Relaxed structures from a DFT study of Mn at the coincidence interface of Cu(111) with two sheets of graphene

They can include metastable forms and reference structures, such as a clean host or a free molecule. Learned potentials proposed many of the starting structures, and made any amorphous part.

A slab (C52Cu83Mn, net moment 4.2 μB), relaxed in r2SCAN+rVV10 with the first 38 atoms held:
136
Lattice="7.5521 4.3602 0 -7.5521 4.3602 0 0 0 31.86" pbc="T T F"
C -0.976 0.972 9.832
C 1.734 1.643 9.83
C 3.09 1.979 9.83
C -0.589 2.314 9.825
C 0.766 2.649 9.824
C -2.912 2.985 9.829
C -1.557 3.321 9.824
C 3.477 3.32 9.829
C -5.236 3.655 9.83
C 4.833 3.656 9.832
C -3.881 3.991 9.83
C 1.154 3.991 9.818
C 2.509 4.326 9.824
C -6.204 4.662 9.83
C -1.17 4.662 9.818
C 0.186 4.997 9.815
C 5.22 4.997 9.832
C -3.493 5.333 9.83
C -2.138 5.668 9.824
C 2.897 5.668 9.825
C 4.252 6.003 9.832
C 0.573 6.339 9.818
C 1.929 6.674 9.824
C -1.75 7.01 9.825
C -0.395 7.345 9.824
C -0.008 8.686 9.829
Cu -1.072 1.363 13.087
Cu 1.446 1.365 13.088
Cu -4.851 3.544 13.088
Cu -2.331 3.541 13.09
Cu 0.188 3.544 13.093
Cu 2.705 3.545 13.09
Cu 5.219 3.543 13.087
Cu -3.59 5.722 13.088
Cu -1.074 5.722 13.093
Cu 1.443 5.726 13.093
Cu 3.962 5.725 13.087
Cu 0.183 7.905 13.09
C 0.018 0.02 6.467
C 0.406 1.361 6.467
C 1.761 1.697 6.467
C -1.918 2.032 6.467
C -0.563 2.368 6.466
C -4.242 2.703 6.467
C -2.886 3.039 6.467
C 2.148 3.038 6.466
C 3.504 3.374 6.467
C -5.21 3.709 6.467
C -0.175 3.709 6.465
C 1.18 4.045 6.465
C 6.215 4.045 6.467
C -2.499 4.38 6.466
C -1.143 4.716 6.465
C 3.891 4.715 6.467
C -4.823 5.051 6.467
C 5.247 5.051 6.468
C -3.467 5.386 6.467
C 1.568 5.386 6.465
C 2.923 5.722 6.467
C -0.756 6.057 6.465
C 0.599 6.393 6.465
C -3.08 6.728 6.467
C -1.724 7.063 6.467
C 0.987 7.734 6.466
Cu 0.185 0.638 15.126
Cu -3.592 2.816 15.126
Cu -1.074 2.816 15.127
Cu 1.445 2.817 15.128
Cu 3.962 2.816 15.126
Cu -4.849 4.996 15.125
Cu -2.333 4.996 15.128
Cu 0.186 4.997 15.129
Cu 2.703 4.997 15.127
Cu 5.219 4.997 15.124
Cu -1.074 7.177 15.127
Cu 1.443 7.178 15.128
Cu -2.328 2.093 17.177
Cu 0.19 2.093 17.179
Cu 2.708 2.09 17.176
Cu -6.104 4.273 17.177
Cu -3.586 4.272 17.177
Cu -1.066 4.274 17.177
Cu 1.449 4.273 17.178
Cu 3.966 4.272 17.177
Cu 6.481 4.275 17.175
Cu -2.327 6.453 17.179
Cu 0.19 6.453 17.178
Cu 2.707 6.453 17.176
Cu -1.071 1.368 19.237
Cu 1.449 1.364 19.238
Cu -4.844 3.546 19.233
Cu -2.322 3.549 19.229
Cu 0.193 3.547 19.237
Cu 2.708 3.54 19.229
Cu 5.223 3.548 19.237
Cu -3.585 5.723 19.238
Cu -1.066 5.728 19.237
Cu 1.449 5.727 19.233
Cu 3.966 5.727 19.233
Cu 0.185 7.91 19.229
Cu 0.184 0.64 21.294
Cu -3.576 2.825 21.284
Cu -1.065 2.823 21.294
Cu 1.45 2.813 21.294
Cu 3.964 2.814 21.293
Cu -4.845 4.993 21.3
Cu -2.322 5.001 21.294
Cu 0.194 5.002 21.3
Cu 2.706 4.988 21.284
Cu 5.219 5.002 21.3
Cu -1.074 7.183 21.294
Cu 1.438 7.184 21.284
Cu 0.195 2.095 23.348
Cu -2.323 6.455 23.348
Cu -2.298 2.093 23.357
Cu 2.712 2.097 23.352
Cu -6.109 4.297 23.357
Cu -3.571 4.298 23.357
Cu -1.066 4.274 23.352
Cu 1.438 4.255 23.356
Cu 3.985 4.256 23.357
Cu 6.49 4.274 23.352
Cu 0.17 6.452 23.356
Mn 2.712 6.455 23.402
Cu -1.055 1.361 25.397
Cu 1.453 1.38 25.397
Cu -2.33 3.544 25.395
Cu 0.183 3.543 25.398
Cu 5.239 3.543 25.397
Cu 2.711 3.557 25.393
Cu -3.583 5.741 25.397
Cu -1.075 5.721 25.398
Cu 0.201 7.904 25.393
Cu -4.84 3.566 25.458
Cu 1.437 5.719 25.457
Cu 3.985 5.72 25.458

A slab (C52Cu83Mn, net moment 4.4 μB), relaxed in r2SCAN+rVV10 with the first 38 atoms held:
136
Lattice="7.5521 4.3602 0 -7.5521 4.3602 0 0 0 31.86" pbc="T T F"
C -0.976 0.972 9.832
C 1.734 1.643 9.83
C 3.09 1.979 9.83
C -0.589 2.314 9.825
C 0.766 2.649 9.824
C -2.912 2.985 9.829
C -1.557 3.321 9.824
C 3.477 3.32 9.829
C -5.236 3.655 9.83
C 4.833 3.656 9.832
C -3.881 3.991 9.83
C 1.154 3.991 9.818
C 2.509 4.326 9.824
C -6.204 4.662 9.83
C -1.17 4.662 9.818
C 0.186 4.997 9.815
C 5.22 4.997 9.832
C -3.493 5.333 9.83
C -2.138 5.668 9.824
C 2.897 5.668 9.825
C 4.252 6.003 9.832
C 0.573 6.339 9.818
C 1.929 6.674 9.824
C -1.75 7.01 9.825
C -0.395 7.345 9.824
C -0.008 8.686 9.829
Cu -1.072 1.363 13.087
Cu 1.446 1.365 13.088
Cu -4.851 3.544 13.088
Cu -2.331 3.541 13.09
Cu 0.188 3.544 13.093
Cu 2.705 3.545 13.09
Cu 5.219 3.543 13.087
Cu -3.59 5.722 13.088
Cu -1.074 5.722 13.093
Cu 1.443 5.726 13.093
Cu 3.962 5.725 13.087
Cu 0.183 7.905 13.09
C 0.261 1.281 6.466
C 1.616 1.616 6.465
C -2.063 1.952 6.466
C -0.708 2.287 6.465
C -4.387 2.623 6.466
C -3.031 2.958 6.466
C 2.003 2.958 6.465
C 3.359 3.294 6.466
C -5.355 3.629 6.466
C -0.32 3.629 6.464
C 1.035 3.964 6.464
C 6.07 3.964 6.466
C -2.644 4.3 6.465
C 7.426 4.3 6.466
C -1.288 4.635 6.464
C 3.746 4.635 6.466
C -4.968 4.97 6.466
C 5.102 4.971 6.466
C -3.612 5.306 6.466
C 1.423 5.306 6.464
C 2.778 5.641 6.465
C -0.901 5.977 6.464
C 0.454 6.312 6.464
C -3.225 6.647 6.465
C -1.869 6.983 6.465
C 0.842 7.654 6.465
Cu 0.186 0.638 15.126
Cu -3.591 2.817 15.126
Cu -1.073 2.817 15.127
Cu 1.445 2.818 15.127
Cu 3.962 2.816 15.126
Cu -4.85 4.997 15.126
Cu -2.333 4.996 15.127
Cu 0.185 4.998 15.129
Cu 2.704 4.998 15.127
Cu 5.221 4.997 15.124
Cu -1.074 7.178 15.127
Cu 1.444 7.178 15.128
Cu -2.326 2.093 17.176
Cu 0.191 2.094 17.177
Cu 2.707 2.093 17.177
Cu -6.104 4.274 17.178
Cu -3.587 4.273 17.177
Cu -1.068 4.275 17.177
Cu 1.45 4.275 17.177
Cu 3.968 4.273 17.176
Cu 6.485 4.274 17.178
Cu -2.327 6.454 17.177
Cu 0.191 6.455 17.179
Cu 2.708 6.454 17.177
Cu -1.067 1.367 19.235
Cu 1.449 1.367 19.235
Cu -4.845 3.548 19.235
Cu -2.326 3.548 19.232
Cu 0.191 3.549 19.232
Cu 2.709 3.548 19.232
Cu 5.228 3.548 19.235
Cu -3.585 5.728 19.232
Cu -1.067 5.73 19.236
Cu 1.45 5.729 19.236
Cu 3.968 5.728 19.232
Cu 0.191 7.908 19.239
Cu 0.19 0.64 21.298
Cu -3.587 2.822 21.288
Cu -1.068 2.82 21.288
Cu 1.449 2.82 21.288
Cu 3.968 2.822 21.288
Cu -4.844 5.001 21.292
Cu -2.326 5.002 21.288
Cu 0.191 5.002 21.292
Cu 2.707 5.002 21.288
Cu 5.226 5.001 21.292
Cu -1.067 7.182 21.298
Cu 1.448 7.182 21.299
Cu -2.327 2.098 23.337
Cu 0.195 2.094 23.342
Cu 2.718 2.099 23.337
Cu -3.577 4.281 23.337
Cu -1.062 4.272 23.337
Cu 1.452 4.273 23.338
Cu 3.968 4.281 23.337
Cu -2.319 6.459 23.342
Cu 2.71 6.459 23.342
Cu -6.102 4.275 23.362
Cu 6.493 4.275 23.362
Cu 0.195 6.463 23.362
Cu -1.079 1.401 25.385
Cu 1.469 1.401 25.384
Cu -4.806 3.549 25.384
Cu 5.195 3.549 25.383
Cu -2.323 3.551 25.382
Cu 0.195 3.552 25.386
Cu 2.712 3.551 25.382
Cu -3.582 5.73 25.384
Cu -1.082 5.702 25.383
Cu 1.473 5.702 25.385
Cu 3.973 5.73 25.386
Mn 0.195 7.911 25.628

A slab (C52Cu84Mn, net moment 5.6 μB), relaxed in r2SCAN+rVV10 with the first 38 atoms held:
137
Lattice="7.5521 4.3602 0 -7.5521 4.3602 0 0 0 31.86" pbc="T T F"
C -0.976 0.972 9.832
C 1.734 1.643 9.83
C 3.09 1.979 9.83
C -0.589 2.314 9.825
C 0.766 2.649 9.824
C -2.912 2.985 9.829
C -1.557 3.321 9.824
C 3.477 3.32 9.829
C -5.236 3.655 9.83
C 4.833 3.656 9.832
C -3.881 3.991 9.83
C 1.154 3.991 9.818
C 2.509 4.326 9.824
C -6.204 4.662 9.83
C -1.17 4.662 9.818
C 0.186 4.997 9.815
C 5.22 4.997 9.832
C -3.493 5.333 9.83
C -2.138 5.668 9.824
C 2.897 5.668 9.825
C 4.252 6.003 9.832
C 0.573 6.339 9.818
C 1.929 6.674 9.824
C -1.75 7.01 9.825
C -0.395 7.345 9.824
C -0.008 8.686 9.829
Cu -1.072 1.363 13.087
Cu 1.446 1.365 13.088
Cu -4.851 3.544 13.088
Cu -2.331 3.541 13.09
Cu 0.188 3.544 13.093
Cu 2.705 3.545 13.09
Cu 5.219 3.543 13.087
Cu -3.59 5.722 13.088
Cu -1.074 5.722 13.093
Cu 1.443 5.726 13.093
Cu 3.962 5.725 13.087
Cu 0.183 7.905 13.09
Mn 1.956 6.727 4.454
C 0.015 0.025 6.488
C 0.407 1.362 6.485
C 1.762 1.697 6.486
C -1.914 2.03 6.485
C -0.561 2.366 6.482
C -4.232 2.703 6.501
C -2.877 3.037 6.487
C 2.15 3.035 6.485
C 3.506 3.369 6.486
C -5.206 3.716 6.501
C -0.176 3.706 6.482
C 1.178 4.035 6.485
C 6.215 4.044 6.486
C -2.496 4.379 6.484
C -1.144 4.713 6.483
C 3.897 4.707 6.489
C 5.25 5.048 6.487
C -4.818 5.056 6.488
C -3.464 5.386 6.485
C 1.566 5.376 6.499
C 2.93 5.713 6.503
C -0.763 6.055 6.485
C 0.592 6.389 6.5
C -3.079 6.726 6.483
C -1.726 7.062 6.485
C 0.982 7.739 6.502
Cu 0.185 0.637 15.126
Cu -3.592 2.816 15.126
Cu -1.074 2.816 15.127
Cu 1.445 2.817 15.128
Cu 3.962 2.816 15.126
Cu -4.85 4.997 15.126
Cu -2.333 4.996 15.128
Cu 0.185 4.997 15.13
Cu 2.703 4.997 15.127
Cu 5.22 4.997 15.125
Cu -1.074 7.177 15.127
Cu 1.443 7.178 15.128
Cu -2.328 2.093 17.177
Cu 0.19 2.093 17.178
Cu 2.708 2.093 17.177
Cu -6.104 4.273 17.177
Cu -3.586 4.273 17.177
Cu -1.069 4.273 17.178
Cu 1.449 4.273 17.178
Cu 3.966 4.273 17.177
Cu 6.484 4.273 17.177
Cu -2.327 6.453 17.178
Cu 0.19 6.453 17.178
Cu 2.707 6.453 17.178
Cu -1.069 1.366 19.234
Cu 1.448 1.366 19.234
Cu -4.846 3.546 19.234
Cu -2.328 3.546 19.234
Cu 0.189 3.546 19.235
Cu 2.707 3.546 19.234
Cu 5.224 3.546 19.234
Cu -3.587 5.726 19.234
Cu -1.069 5.726 19.235
Cu 1.448 5.726 19.235
Cu 3.965 5.726 19.234
Cu 0.189 7.906 19.234
Cu 0.189 0.639 21.291
Cu -3.587 2.819 21.291
Cu -1.069 2.819 21.292
Cu 1.448 2.819 21.292
Cu 3.966 2.819 21.291
Cu -4.845 4.999 21.292
Cu -2.328 4.999 21.292
Cu 0.189 4.999 21.292
Cu 2.707 4.999 21.291
Cu 5.224 4.999 21.291
Cu -1.069 7.179 21.292
Cu 1.448 7.179 21.292
Cu -2.323 2.095 23.343
Cu 0.194 2.095 23.343
Cu 2.712 2.095 23.343
Cu -6.099 4.275 23.343
Cu -3.582 4.275 23.343
Cu -1.064 4.275 23.343
Cu 1.453 4.275 23.343
Cu 3.97 4.275 23.343
Cu 6.488 4.275 23.343
Cu -2.323 6.455 23.343
Cu 0.194 6.455 23.343
Cu 2.712 6.455 23.343
Cu -1.065 1.368 25.381
Cu 1.452 1.368 25.381
Cu -4.841 3.548 25.381
Cu -2.324 3.548 25.381
Cu 0.193 3.548 25.381
Cu 2.711 3.548 25.381
Cu 5.228 3.548 25.381
Cu -3.583 5.728 25.381
Cu -1.065 5.728 25.381
Cu 1.452 5.728 25.381
Cu 3.969 5.728 25.381
Cu 0.193 7.908 25.381

A slab (C52Cu84), relaxed in r2SCAN+rVV10 with the first 38 atoms held:
136
Lattice="7.5521 4.3602 0 -7.5521 4.3602 0 0 0 31.86" pbc="T T F"
C -0.976 0.972 9.832
C 1.734 1.643 9.83
C 3.09 1.979 9.83
C -0.589 2.314 9.825
C 0.766 2.649 9.824
C -2.912 2.985 9.829
C -1.557 3.321 9.824
C 3.477 3.32 9.829
C -5.236 3.655 9.83
C 4.833 3.656 9.832
C -3.881 3.991 9.83
C 1.154 3.991 9.818
C 2.509 4.326 9.824
C -6.204 4.662 9.83
C -1.17 4.662 9.818
C 0.186 4.997 9.815
C 5.22 4.997 9.832
C -3.493 5.333 9.83
C -2.138 5.668 9.824
C 2.897 5.668 9.825
C 4.252 6.003 9.832
C 0.573 6.339 9.818
C 1.929 6.674 9.824
C -1.75 7.01 9.825
C -0.395 7.345 9.824
C -0.008 8.686 9.829
Cu -1.072 1.363 13.087
Cu 1.446 1.365 13.088
Cu -4.851 3.544 13.088
Cu -2.331 3.541 13.09
Cu 0.188 3.544 13.093
Cu 2.705 3.545 13.09
Cu 5.219 3.543 13.087
Cu -3.59 5.722 13.088
Cu -1.074 5.722 13.093
Cu 1.443 5.726 13.093
Cu 3.962 5.725 13.087
Cu 0.183 7.905 13.09
C 0.288 1.27 6.47
C 1.644 1.606 6.469
C -2.035 1.941 6.472
C -0.68 2.277 6.471
C -4.359 2.612 6.47
C -3.003 2.948 6.472
C 2.031 2.947 6.469
C 3.387 3.283 6.469
C -5.327 3.618 6.469
C -0.292 3.618 6.471
C 1.063 3.954 6.468
C 6.098 3.954 6.47
C -2.616 4.289 6.473
C -1.261 4.625 6.471
C 3.774 4.625 6.469
C -4.94 4.96 6.47
C 5.13 4.96 6.471
C -3.584 5.295 6.471
C 1.45 5.295 6.467
C 2.806 5.631 6.468
C -0.873 5.966 6.469
C 0.482 6.302 6.468
C -3.197 6.637 6.47
C -1.842 6.972 6.47
C 0.869 7.643 6.468
C -0.099 8.649 6.469
Cu 0.185 0.637 15.125
Cu -3.592 2.816 15.125
Cu -1.074 2.816 15.127
Cu 1.445 2.817 15.127
Cu 3.961 2.816 15.126
Cu -4.85 4.997 15.126
Cu -2.333 4.996 15.127
Cu 0.185 4.997 15.129
Cu 2.703 4.997 15.126
Cu 5.219 4.997 15.124
Cu -1.074 7.177 15.126
Cu 1.443 7.178 15.127
Cu -2.328 2.093 17.176
Cu 0.19 2.093 17.177
Cu 2.708 2.093 17.177
Cu -6.104 4.274 17.177
Cu -3.587 4.273 17.177
Cu -1.069 4.273 17.177
Cu 1.449 4.273 17.177
Cu 3.966 4.273 17.176
Cu 6.483 4.273 17.176
Cu -2.328 6.453 17.177
Cu 0.189 6.453 17.177
Cu 2.707 6.453 17.177
Cu -1.07 1.366 19.233
Cu 1.448 1.366 19.233
Cu -4.846 3.546 19.233
Cu -2.329 3.546 19.234
Cu 0.189 3.546 19.234
Cu 2.706 3.546 19.234
Cu 5.223 3.546 19.233
Cu -3.587 5.726 19.233
Cu -1.07 5.726 19.234
Cu 1.447 5.726 19.234
Cu 3.965 5.726 19.233
Cu 0.189 7.906 19.233
Cu 0.188 0.639 21.29
Cu -3.588 2.819 21.291
Cu -1.07 2.819 21.291
Cu 1.447 2.819 21.291
Cu 3.965 2.819 21.291
Cu -4.846 4.999 21.291
Cu -2.329 4.999 21.291
Cu 0.188 4.999 21.291
Cu 2.706 4.999 21.291
Cu 5.223 4.999 21.29
Cu -1.07 7.179 21.29
Cu 1.447 7.179 21.29
Cu -2.324 2.095 23.342
Cu 0.193 2.095 23.342
Cu 2.711 2.095 23.342
Cu -6.1 4.276 23.341
Cu -3.583 4.275 23.342
Cu -1.065 4.275 23.342
Cu 1.452 4.275 23.342
Cu 3.969 4.275 23.342
Cu 6.486 4.276 23.341
Cu -2.324 6.456 23.342
Cu 0.193 6.455 23.341
Cu 2.711 6.455 23.342
Cu -1.066 1.368 25.38
Cu 1.451 1.368 25.38
Cu -4.843 3.548 25.38
Cu -2.325 3.548 25.38
Cu 0.193 3.548 25.38
Cu 2.71 3.548 25.38
Cu 5.228 3.548 25.38
Cu -3.583 5.728 25.38
Cu -1.066 5.729 25.38
Cu 1.451 5.729 25.38
Cu 3.969 5.728 25.38
Cu 0.192 7.908 25.377
